Relaxed structures: F-43m CuI(100) on R-3m CuCrO2(1-102)

2 cells of CuI(100) on 2 of CuCrO2(1-102), with [001] along [11-20]; the film is strained by −0.4% and −0.8% in the plane and +1.0% along its normal. The learned potential PET-MAD placed the film on the substrate, for up to three pairs of terminations. DFT then relaxed up to 6 Å on each side of the interface, with the rest of the substrate held and the rest of the film rigid, and the same atoms of each slab alone.

The interface (16 Cr, 30 Cu, 14 I and 32 O atoms), relaxed in r2SCAN+rVV10:
92
Lattice="5.9385 0 0 0 5.962 0 0 0 53.76" pbc="T T F"
O 0.002 3.904 7.291
O 2.971 3.904 7.291
Cr 1.486 2.896 7.88
Cr 4.455 2.896 7.88
Cu 0.001 5.671 7.861
Cu 2.971 5.671 7.861
O 2.968 1.534 8.255
O 5.937 1.534 8.255
O 1.485 3.154 9.797
O 4.454 3.154 9.797
Cr 2.968 1.928 10.238
Cr 5.938 1.928 10.238
Cu 1.486 4.929 10.29
Cu 4.455 4.929 10.29
O 1.484 0.74 10.771
O 4.453 0.74 10.771
O 0 2.414 12.182
O 2.969 2.414 12.182
Cr 1.485 1.199 12.697
Cr 4.454 1.199 12.697
Cu 0 4.18 12.697
Cu 2.969 4.18 12.697
O 0 5.946 13.211
O 2.969 5.946 13.211
O 1.485 1.718 14.614
O 4.454 1.718 14.614
Cr 0 0.502 15.128
Cr 2.969 0.502 15.128
Cu 1.485 3.484 15.128
Cu 4.454 3.484 15.128
O 1.485 5.25 15.643
O 4.454 5.25 15.643
O 0 1.021 17.045
O 2.969 1.021 17.045
Cu 0 2.787 17.56
Cu 2.969 2.787 17.56
Cr 1.485 5.768 17.56
Cr 4.454 5.768 17.56
O 0 4.553 18.075
O 2.969 4.553 18.075
O 1.485 0.324 19.477
O 4.454 0.324 19.477
Cu 1.485 2.09 19.992
Cu 4.454 2.09 19.992
Cr 0 5.071 19.992
Cr 2.969 5.071 19.992
O 1.483 3.857 20.514
O 4.456 3.857 20.514
O 2.97 5.548 21.921
O 0 5.555 21.921
Cu 2.973 1.342 22.448
Cr 1.48 4.348 22.447
Cr 4.46 4.347 22.444
Cu 5.935 1.349 22.468
O 2.971 3.124 22.907
O 0 3.128 22.956
O 1.484 4.763 24.396
O 4.46 4.785 24.396
Cu 1.484 0.592 24.742
Cu 4.454 0.624 24.782
Cr 2.994 3.485 24.788
Cr 5.923 3.499 24.871
O 1.507 2.342 25.267
O 4.44 2.366 25.288
Cu 1.682 1.763 27.15
I 3.236 0.152 28.124
I 0.057 3.437 28.161
Cu 4.596 1.771 29.639
Cu 1.665 4.783 29.708
I 0.163 0.322 31.188
I 3.137 3.265 31.191
Cu 1.651 1.792 32.697
Cu 4.62 4.773 32.697
I 3.136 0.301 34.208
I 0.167 3.282 34.208
Cu 4.62 1.792 35.719
Cu 1.651 4.773 35.719
I 0.167 0.301 37.23
I 3.136 3.282 37.23
Cu 1.651 1.792 38.741
Cu 4.62 4.773 38.741
I 3.136 0.301 40.252
I 0.167 3.282 40.252
Cu 4.62 1.792 41.763
Cu 1.651 4.773 41.763
I 3.141 3.276 43.245
I 0.173 0.294 43.299
Cu 1.702 1.757 44.913
Cu 4.647 4.717 44.912
Cu 4.085 2.331 45.618
I 3.09 0.174 46.421
I 0.303 3.335 46.419

The strained slab of F-43m CuI(100) alone (14 Cu and 14 I atoms), relaxed in r2SCAN+rVV10:
28
Lattice="5.9385 0 0 0 5.962 0 0 0 32" pbc="T T F"
I 3.258 0.249 6.807
I 0.124 3.4 6.819
Cu 1.112 1.244 7.64
Cu 4.66 1.814 8.311
Cu 1.69 4.813 8.318
I 3.145 3.281 9.936
I 0.172 0.303 9.989
Cu 1.654 1.785 11.469
Cu 4.623 4.766 11.469
I 3.139 0.295 12.98
I 0.17 3.276 12.98
Cu 4.623 1.785 14.491
Cu 1.654 4.766 14.491
I 0.17 0.295 16.002
I 3.139 3.276 16.002
Cu 1.654 1.785 17.513
Cu 4.623 4.766 17.513
I 3.139 0.295 19.024
I 0.17 3.276 19.024
Cu 4.623 1.785 20.535
Cu 1.654 4.766 20.535
I 3.144 3.27 22.017
I 0.176 0.288 22.071
Cu 1.705 1.75 23.684
Cu 4.651 4.711 23.684
Cu 4.089 2.325 24.39
I 3.093 0.168 25.193
I 0.306 3.329 25.191

The interface (16 Cr, 30 Cu, 14 I and 32 O atoms), relaxed in r2SCAN+rVV10:
92
Lattice="5.9385 0 0 0 5.962 0 0 0 56" pbc="T T F"
O 0.002 3.904 7.029
O 2.971 3.904 7.029
Cr 1.486 2.896 7.617
Cr 4.455 2.896 7.617
Cu 0.001 5.671 7.599
Cu 2.971 5.671 7.599
O 2.968 1.534 7.992
O 5.937 1.534 7.992
O 1.485 3.154 9.534
O 4.454 3.154 9.534
Cr 2.968 1.928 9.975
Cr 5.938 1.928 9.975
Cu 1.486 4.929 10.027
Cu 4.455 4.929 10.027
O 1.484 0.74 10.508
O 4.453 0.74 10.508
O 0 2.414 11.92
O 2.969 2.414 11.92
Cr 1.485 1.199 12.434
Cr 4.454 1.199 12.434
Cu 0 4.18 12.434
Cu 2.969 4.18 12.434
O 0 5.946 12.949
O 2.969 5.946 12.949
O 1.485 1.718 14.351
O 4.454 1.718 14.351
Cr 0 0.502 14.866
Cr 2.969 0.502 14.866
Cu 1.485 3.484 14.866
Cu 4.454 3.484 14.866
O 1.485 5.25 15.381
O 4.454 5.25 15.381
O 0 1.021 16.783
O 2.969 1.021 16.783
Cu 0 2.787 17.298
Cu 2.969 2.787 17.298
Cr 1.485 5.768 17.298
Cr 4.454 5.768 17.298
O 0 4.553 17.812
O 2.969 4.553 17.812
O 1.485 0.324 19.215
O 4.454 0.324 19.215
Cu 1.485 2.09 19.729
Cu 4.454 2.09 19.729
Cr 0 5.071 19.729
Cr 2.969 5.071 19.729
O 1.483 3.857 20.247
O 4.455 3.857 20.246
O 2.968 5.554 21.653
O 5.937 5.557 21.656
Cu 2.968 1.346 22.181
Cu 5.936 1.351 22.19
Cr 1.482 4.355 22.175
Cr 4.454 4.353 22.174
O 2.967 3.127 22.637
O 5.937 3.129 22.667
O 1.488 4.798 24.112
O 4.444 4.798 24.108
Cu 1.501 0.649 24.483
Cu 4.43 0.651 24.477
Cr 2.967 3.473 24.519
Cr 0.001 3.496 24.56
O 1.489 2.383 25.048
O 4.446 2.387 25.046
I 5.72 5.347 27.177
Cu 0.913 0.065 29.277
Cu 5.016 4.198 29.257
I 5.911 2.159 30.482
I 2.943 5.134 30.503
Cu 4.399 0.705 32.009
Cu 1.431 3.665 32.01
I 2.917 2.181 33.52
I 5.886 5.162 33.52
Cu 1.433 0.69 35.031
Cu 4.402 3.671 35.031
I 5.886 2.181 36.542
I 2.917 5.162 36.542
Cu 4.402 0.69 38.053
Cu 1.433 3.671 38.053
I 2.917 2.181 39.564
I 5.886 5.162 39.564
Cu 1.433 0.69 41.075
Cu 4.402 3.671 41.075
I 5.886 2.181 42.586
I 2.917 5.162 42.586
Cu 4.407 0.697 44.098
Cu 1.43 3.659 44.098
I 2.921 2.184 45.621
I 5.89 5.163 45.612
Cu 1.996 0.13 46.862
Cu 3.842 4.24 46.858
I 2.919 5.161 48.963

The strained slab of F-43m CuI(100) alone (14 Cu and 14 I atoms), relaxed in r2SCAN+rVV10:
28
Lattice="5.9385 0 0 0 5.962 0 0 0 35.84" pbc="T T F"
I 5.885 5.168 7.025
Cu 0.867 0.133 9.121
Cu 4.963 4.243 9.12
I 5.885 2.188 10.354
I 2.915 5.169 10.36
Cu 4.397 0.703 11.874
Cu 1.437 3.669 11.875
I 2.918 2.188 13.387
I 5.888 5.169 13.387
Cu 1.434 0.698 14.898
Cu 4.403 3.679 14.898
I 5.888 2.188 16.409
I 2.918 5.169 16.409
Cu 4.403 0.698 17.92
Cu 1.434 3.679 17.92
I 2.918 2.188 19.431
I 5.888 5.169 19.431
Cu 1.434 0.698 20.942
Cu 4.403 3.679 20.942
I 5.888 2.188 22.453
I 2.918 5.169 22.453
Cu 4.409 0.704 23.965
Cu 1.431 3.666 23.965
I 2.922 2.191 25.488
I 5.891 5.171 25.479
Cu 1.997 0.138 26.729
Cu 3.843 4.247 26.725
I 2.921 5.168 28.83
